Relaxed structures from a DFT study of interstitial H near the interface of monoclinic ZrO2(001) on amorphous SiO2

They can include metastable forms and reference structures, such as a clean host or a free molecule. Learned potentials proposed many of the starting structures, and made any amorphous part.

A periodic cell (HO178Si39Zr50, net moment 1 μB), relaxed in HSE06:
268
Lattice="11.5549 0 0 0.1303 11.6515 0 0 0 26.6745" pbc="T T T"
O 10.602 1.851 0.148
O 0.541 4.128 0.093
O 2.889 8.717 0.128
O 8.016 8.911 0.126
O 3.486 11.429 0.107
O 1.179 6.817 0.236
O 6.23 4.191 0.356
O 2.8 2.308 0.544
O 0.593 9.392 0.531
O 9.728 5.358 0.562
O 7.511 0.284 0.653
Zr 5.755 11.498 0.681
O 5.46 7.096 0.824
Zr 3.539 6.834 1.02
Zr 10.083 9.086 1.005
Zr 0.803 2.259 1.274
Zr 7.831 4.524 1.284
Zr 9.193 0.801 1.438
Zr 4.779 3.224 1.428
Zr 0.136 5.645 1.62
Zr 2.432 10.194 1.583
Zr 6.864 8.059 1.695
O 1.211 0.331 1.819
O 3.671 4.934 1.806
O 8.384 2.715 1.854
O 5.914 9.823 1.913
O 10.733 7.426 2.05
O 5.502 1.479 2.394
O 10.194 10.796 2.434
O 7.793 6.226 2.493
O 0.91 3.826 2.584
O 3.306 8.457 2.611
O 8.695 8.738 2.749
O 10.919 1.765 2.785
O 1.737 6.33 2.834
O 3.894 11.057 2.82
O 6.361 4.048 2.874
O 8.192 0.572 3.318
O 3.555 2.88 3.266
O 10.411 5.174 3.265
O 1.252 9.83 3.298
O 5.933 7.658 3.529
Zr 0.219 0.014 3.701
Zr 7.206 2.322 3.739
Zr 2.651 4.661 3.744
Zr 9.575 7.041 3.752
Zr 4.881 9.44 3.785
Zr 4 1.074 4.055
Zr 8.738 10.401 4.124
Zr 10.944 3.397 4.195
Zr 6.368 5.752 4.205
Zr 1.787 8.017 4.162
O 1.953 0.794 4.453
O 4.366 5.431 4.521
O 6.718 10.116 4.5
O 8.933 3.064 4.553
O 11.325 7.615 4.609
O 5.891 1.343 5.067
O 1.302 3.679 5.143
O 10.616 10.66 5.076
O 8.269 5.993 5.153
O 3.66 8.333 5.196
O 11.253 1.483 5.386
O 6.671 3.809 5.435
O 2.097 6.125 5.45
O 9.045 8.452 5.416
O 4.432 10.81 5.389
O 3.615 2.078 5.938
O 1.369 9.061 5.949
O 10.574 4.436 5.996
O 8.344 11.413 5.956
O 6 6.661 6.089
Zr 1.605 1.751 6.335
Zr 6.339 11.051 6.34
Zr 8.546 4.091 6.397
Zr 3.96 6.41 6.424
Zr 10.944 8.686 6.392
Zr 9.975 0.425 6.743
Zr 5.35 2.777 6.749
Zr 0.774 5.109 6.824
Zr 7.758 7.41 6.826
Zr 3.13 9.739 6.781
O 6.784 9.203 7.148
O 2.165 11.543 7.084
O 9.052 2.264 7.185
O 4.408 4.578 7.189
O 11.415 6.915 7.284
O 6.237 1.071 7.692
O 10.949 10.374 7.675
O 1.647 3.395 7.755
O 8.624 5.715 7.81
O 4.02 8.035 7.805
O 0.112 1.294 8
O 7.087 3.652 8.04
O 4.836 10.601 7.976
O 2.476 5.961 8.081
O 9.44 8.254 8.085
O 2.01 9.38 8.54
O 8.875 0.087 8.553
O 4.297 2.457 8.577
O 11.227 4.747 8.663
O 6.706 7.094 8.727
Zr 1.098 11.209 8.928
Zr 7.974 1.895 8.952
Zr 3.343 4.247 9.023
Zr 5.714 8.883 8.99
Zr 10.311 6.571 9.126
Zr 4.729 0.611 9.319
Zr 0.15 2.927 9.418
Zr 9.444 9.928 9.388
Zr 7.151 5.257 9.475
Zr 2.504 7.625 9.488
O 2.723 0.252 9.709
O 7.454 9.604 9.779
O 9.71 2.445 9.934
O 5.139 4.932 9.914
O 0.531 7.165 9.966
O 11.321 10.227 10.233
O 6.621 0.859 10.29
O 2.015 3.21 10.35
O 9.008 5.421 10.445
O 4.433 7.809 10.429
O 0.471 0.993 10.607
O 7.397 3.317 10.577
O 5.189 10.305 10.562
O 2.859 5.636 10.677
O 9.776 7.961 10.795
O 4.342 1.635 11.106
O 2.113 8.919 11.143
O 9.028 11.045 11.181
O 11.325 3.911 11.299
Zr 2.331 1.213 11.581
Zr 9.277 3.659 11.643
O 6.744 6.188 11.586
Zr 4.742 5.97 11.676
Zr 7.115 10.541 11.659
Zr 6.165 2.222 11.828
Zr 0.105 8.317 11.762
Zr 3.863 9.543 11.932
Zr 10.824 11.63 11.884
Zr 1.559 4.63 12.074
O 7.591 8.837 12.433
O 3.039 11.231 12.375
O 5.028 3.875 12.542
Zr 8.468 7.101 12.463
O 1.466 6.933 12.606
O 11.073 9.915 12.735
O 7.236 0.69 12.925
O 9.682 1.647 12.881
O 2.56 2.914 12.902
O 4.004 7.784 13.044
O 7.664 3.091 13.086
O 9.423 4.976 13.15
O 5.486 10.61 13.13
O 0.675 0.62 13.22
O 10.561 7.114 13.248
O 3.299 5.453 13.313
O 4.784 1.605 13.647
Si 4.021 3.116 13.589
Si 2.721 6.943 13.621
Si 8.279 1.718 13.697
O 0.466 4.829 13.682
Si 10.665 5.622 13.989
Si 5.038 0.058 14.273
O 1.579 9.878 14.309
O 8.155 7.011 14.45
Si 0.81 11.34 14.528
O 3.942 3.567 15.093
O 2.291 7.46 15.098
O 10.861 11.067 15.119
O 3.917 11.161 15.093
O 8.19 1.692 15.321
O 6.13 0.249 15.432
O 10.504 5.404 15.589
Si 1.624 8.857 15.582
O 9.067 9.157 15.68
O 1.49 0.349 15.786
Si 8.328 7.712 15.878
O 11.646 8.726 16.061
Si 10.454 9.841 16.108
Si 6.885 1.381 16.284
Si 2.913 11.186 16.339
O 5.987 2.727 16.518
O 6.878 7.904 16.543
Si 4.597 3.582 16.555
O 2.509 9.645 16.698
O 4.752 5.146 16.907
Si 10.37 5.864 17.131
O 9.146 6.911 17.054
O 3.487 2.93 17.52
O 3.411 0.284 17.609
O 0.191 6.568 17.609
O 10.345 10.423 17.593
O 7.212 0.74 17.729
O 4.643 7.725 17.72
Si 6.141 8.356 17.888
Si 4.225 6.183 18.039
O 6.352 9.948 17.988
O 10.131 4.703 18.278
O 2.646 6.078 18.275
Si 3.068 1.657 18.403
O 1.499 1.659 18.75
Si 7.072 11.164 18.779
Si 1.193 6.436 18.862
Si 10.132 10.713 19.153
O 6.688 7.745 19.298
H 8.106 2.771 19.365
O 5.008 5.714 19.368
O 8.527 10.801 19.418
O 10.78 0.423 19.525
O 3.994 1.721 19.707
O 1.258 7.814 19.684
Si 10.8 4.414 19.76
O 0.62 5.272 19.828
Si 0.383 1.476 19.913
O 6.008 11.512 19.943
O 10.816 9.53 20.029
O 11.173 2.88 20.055
Si 6.176 6.481 20.163
O 7.416 5.496 20.41
O 1.822 10.208 20.516
Si 0.705 9.023 20.572
Si 4.834 0.806 20.728
O 9.829 4.845 20.985
O 1.18 0.989 21.259
O 5.806 1.773 21.568
Si 8.368 5.023 21.623
O 5.508 6.877 21.594
Si 2.214 11.327 21.636
O 3.817 11.65 21.583
O 5.257 4.261 22.099
O 0.55 8.583 22.129
O 7.766 3.612 22.215
Si 6.256 3.036 22.444
Si 5.083 5.762 22.688
O 8.358 6.2 22.763
O 1.752 10.695 23.079
O 3.593 5.885 23.238
Si 0.774 9.431 23.488
O 6.066 2.494 23.967
O 6.069 5.911 23.961
O 10.906 9.931 24.045
Si 7.481 6.657 24.065
O 7.231 8.23 24.319
O 10.225 0.714 24.44
O 11.343 3.007 24.52
O 1.728 4.709 24.459
O 8.396 10.482 24.567
O 3.547 1.461 24.679
Si 3.239 5.204 24.672
O 1.356 8.5 24.675
O 10.812 5.534 24.853
Si 9.915 10.865 24.89
Si 4.827 2.455 24.983
O 4.173 3.922 25.032
Si 0.345 4.389 25.159
Si 11.199 1.629 25.305
O 8.243 6.079 25.376
Si 7.383 9.482 25.357
O 1.145 1.082 25.754
O 3.458 6.233 25.842
O 6.053 10.281 25.777
Si 9.78 6.258 25.861
Si 2.779 1.109 26.067
O 10.224 7.77 26.099
Si 1.392 8.299 26.276
O 5.258 1.859 26.444
O 10.051 10.85 26.509

A periodic cell (HO178Si39Zr50, charge -1), relaxed in HSE06:
268
Lattice="11.5549 0 0 0.1303 11.6515 0 0 0 26.6745" pbc="T T T"
O 10.659 1.839 0.128
O 0.588 4.128 0.076
O 2.908 8.72 0.059
O 8.055 8.944 0.125
O 3.517 11.441 0.114
O 1.242 6.811 0.227
O 6.257 4.217 0.353
O 2.861 2.321 0.527
O 9.754 5.357 0.52
O 0.624 9.389 0.52
O 7.55 0.272 0.678
O 5.512 7.13 0.749
Zr 5.778 11.529 0.694
Zr 3.597 6.832 0.895
Zr 10.107 9.09 0.99
Zr 0.855 2.256 1.247
Zr 7.869 4.532 1.264
Zr 9.234 0.806 1.423
Zr 4.797 3.236 1.376
Zr 2.459 10.189 1.545
Zr 0.158 5.642 1.594
Zr 6.893 8.075 1.674
O 1.239 0.328 1.806
O 8.413 2.721 1.841
O 3.693 4.965 1.777
O 5.943 9.826 1.925
O 10.756 7.424 2.042
O 5.525 1.5 2.389
O 10.223 10.8 2.432
O 7.818 6.237 2.471
O 0.928 3.826 2.562
O 3.319 8.458 2.569
O 8.72 8.743 2.745
O 10.951 1.766 2.768
O 3.915 11.063 2.807
O 6.391 4.059 2.864
O 1.713 6.322 2.853
O 3.562 2.887 3.231
O 10.416 5.166 3.236
O 8.22 0.58 3.317
O 1.275 9.832 3.28
O 5.937 7.649 3.498
Zr 0.239 0.011 3.68
Zr 7.22 2.327 3.719
Zr 2.667 4.67 3.717
Zr 9.594 7.039 3.732
Zr 4.892 9.438 3.761
Zr 4.014 1.087 4.032
Zr 1.799 8.019 4.132
Zr 8.752 10.408 4.111
Zr 10.96 3.399 4.168
Zr 6.381 5.756 4.179
O 1.968 0.8 4.441
O 8.948 3.067 4.543
O 4.38 5.425 4.516
O 6.731 10.108 4.499
O 11.336 7.617 4.604
O 5.9 1.345 5.054
O 1.311 3.683 5.124
O 8.276 5.994 5.134
O 10.627 10.663 5.069
O 3.665 8.332 5.173
O 11.264 1.485 5.376
O 6.683 3.808 5.427
O 9.056 8.451 5.413
O 4.44 10.808 5.378
O 2.112 6.126 5.451
O 3.623 2.092 5.919
O 1.377 9.065 5.934
O 10.584 4.444 5.977
O 8.352 11.416 5.95
O 6.008 6.672 6.071
Zr 1.614 1.755 6.318
Zr 6.344 11.051 6.325
Zr 8.558 4.093 6.379
Zr 3.97 6.412 6.411
Zr 10.954 8.687 6.381
Zr 9.982 0.429 6.729
Zr 5.357 2.782 6.735
Zr 0.781 5.113 6.806
Zr 7.763 7.415 6.81
Zr 3.133 9.741 6.761
O 6.791 9.208 7.148
O 2.168 11.547 7.075
O 9.058 2.268 7.18
O 4.421 4.586 7.19
O 11.421 6.919 7.281
O 6.238 1.077 7.682
O 1.648 3.401 7.739
O 10.952 10.379 7.668
O 8.623 5.723 7.791
O 4.021 8.042 7.79
O 0.114 1.297 7.993
O 7.091 3.656 8.033
O 4.838 10.605 7.968
O 2.48 5.963 8.082
O 9.443 8.258 8.086
O 8.873 0.088 8.546
O 2.009 9.382 8.531
O 4.293 2.459 8.562
O 11.223 4.748 8.65
O 6.7 7.094 8.718
Zr 7.971 1.896 8.942
Zr 1.093 11.21 8.918
Zr 3.342 4.251 9.017
Zr 5.712 8.887 8.981
Zr 10.306 6.571 9.12
Zr 4.725 0.617 9.307
Zr 0.143 2.931 9.405
Zr 9.438 9.932 9.383
Zr 7.144 5.258 9.46
Zr 2.495 7.63 9.482
O 2.718 0.257 9.697
O 7.448 9.605 9.782
O 9.704 2.441 9.931
O 5.132 4.93 9.922
O 0.524 7.163 9.967
O 11.312 10.229 10.23
O 6.611 0.863 10.286
O 2.003 3.217 10.335
O 8.999 5.403 10.411
O 4.424 7.813 10.422
O 0.462 0.993 10.601
O 7.386 3.316 10.569
O 5.182 10.309 10.557
O 2.851 5.639 10.682
O 9.767 7.95 10.803
O 4.332 1.647 11.092
O 2.102 8.918 11.14
O 9.019 11.053 11.179
O 11.315 3.913 11.291
Zr 2.321 1.217 11.568
Zr 9.262 3.661 11.63
O 6.734 6.195 11.593
Zr 4.729 5.971 11.683
Zr 7.103 10.553 11.657
Zr 6.151 2.231 11.825
Zr 11.639 8.318 11.766
Zr 3.853 9.546 11.925
Zr 10.815 11.636 11.887
Zr 1.541 4.638 12.072
O 7.575 8.854 12.442
O 3.022 11.232 12.36
Zr 8.436 7.112 12.501
O 5.011 3.883 12.559
O 1.444 6.942 12.617
O 11.062 9.92 12.735
O 7.221 0.702 12.924
O 9.665 1.649 12.892
O 2.542 2.92 12.879
O 3.988 7.788 13.039
O 7.652 3.101 13.078
O 9.397 4.995 13.122
O 5.469 10.619 13.129
O 0.665 0.629 13.218
O 3.278 5.463 13.322
O 10.53 7.127 13.28
O 4.773 1.61 13.632
Si 3.994 3.112 13.59
Si 2.703 6.955 13.63
Si 8.259 1.731 13.707
O 0.439 4.836 13.675
Si 10.633 5.619 13.99
Si 5.029 0.069 14.274
O 1.564 9.898 14.322
O 8.077 7.006 14.473
Si 0.807 11.364 14.539
O 3.847 3.518 15.099
O 2.282 7.49 15.102
O 10.863 11.099 15.14
O 3.903 11.195 15.096
O 8.152 1.72 15.33
O 6.121 0.262 15.431
O 9.117 9.145 15.537
O 10.429 5.359 15.575
Si 1.629 8.89 15.606
O 1.487 0.382 15.787
Si 8.331 7.756 15.873
O 0.11 8.778 16.127
Si 10.437 9.856 16.102
Si 6.84 1.413 16.298
Si 2.912 11.23 16.355
O 5.929 2.757 16.485
Si 4.53 3.6 16.552
O 6.94 8.098 16.592
O 2.529 9.681 16.704
O 4.674 5.183 16.817
O 9.184 6.963 17.028
Si 10.361 5.855 17.117
O 0.255 6.464 17.513
O 3.384 0.347 17.619
O 3.45 2.977 17.565
O 10.159 10.387 17.58
O 4.691 7.748 17.717
O 7.133 0.799 17.755
Si 6.154 8.438 17.949
Si 4.283 6.203 18.023
O 6.211 10.037 18.144
O 10.078 4.745 18.295
Si 2.99 1.702 18.439
O 2.714 6.151 18.351
O 1.399 1.683 18.706
Si 1.198 6.376 18.825
Si 6.952 11.286 18.878
Si 9.995 10.703 19.147
O 5.186 5.661 19.238
O 6.748 7.765 19.301
O 10.708 0.387 19.451
O 8.414 10.872 19.465
O 0.683 5.144 19.727
O 1.052 7.737 19.66
O 3.825 1.757 19.785
Si 10.782 4.421 19.764
Si 0.276 1.466 19.864
O 5.832 0.109 20.048
O 11.035 2.852 20.024
O 10.619 9.48 20.015
Si 6.288 6.443 20.125
O 7.567 5.53 20.412
Si 0.502 8.946 20.547
O 1.591 10.14 20.452
Si 4.626 0.854 20.872
O 9.948 4.976 21.025
O 1.05 0.945 21.208
O 3.627 11.458 21.449
H 7.366 2.002 21.509
O 5.529 6.794 21.514
Si 2.038 11.245 21.558
Si 8.484 5.158 21.714
O 5.166 1.752 22.034
O 5.535 4.169 21.998
O 0.39 8.506 22.11
Si 6.508 2.843 22.378
O 7.937 3.921 22.549
Si 5.232 5.616 22.599
O 8.465 6.495 22.699
O 1.593 10.638 23.019
O 3.717 5.682 23.137
Si 0.66 9.364 23.455
O 6.148 5.959 23.893
O 6.314 2.48 24.028
Si 7.532 6.746 24.006
O 10.806 9.852 24.057
O 7.225 8.299 24.338
O 10.315 0.688 24.42
O 1.813 4.651 24.448
O 11.378 3.015 24.505
Si 3.351 5.106 24.598
O 1.306 8.469 24.643
O 8.368 10.58 24.609
O 3.667 1.418 24.663
O 10.902 5.558 24.841
Si 4.991 2.399 24.908
Si 9.911 10.881 24.892
O 4.278 3.85 25.034
Si 0.413 4.388 25.134
Si 11.263 1.631 25.279
O 8.303 6.139 25.312
Si 7.385 9.532 25.369
O 1.221 1.12 25.735
O 3.532 6.187 25.748
Si 9.826 6.265 25.817
O 6.048 10.3 25.817
Si 2.866 1.128 26.034
O 10.286 7.768 26.109
Si 1.396 8.293 26.243
O 5.325 1.84 26.442
O 10.081 10.864 26.512
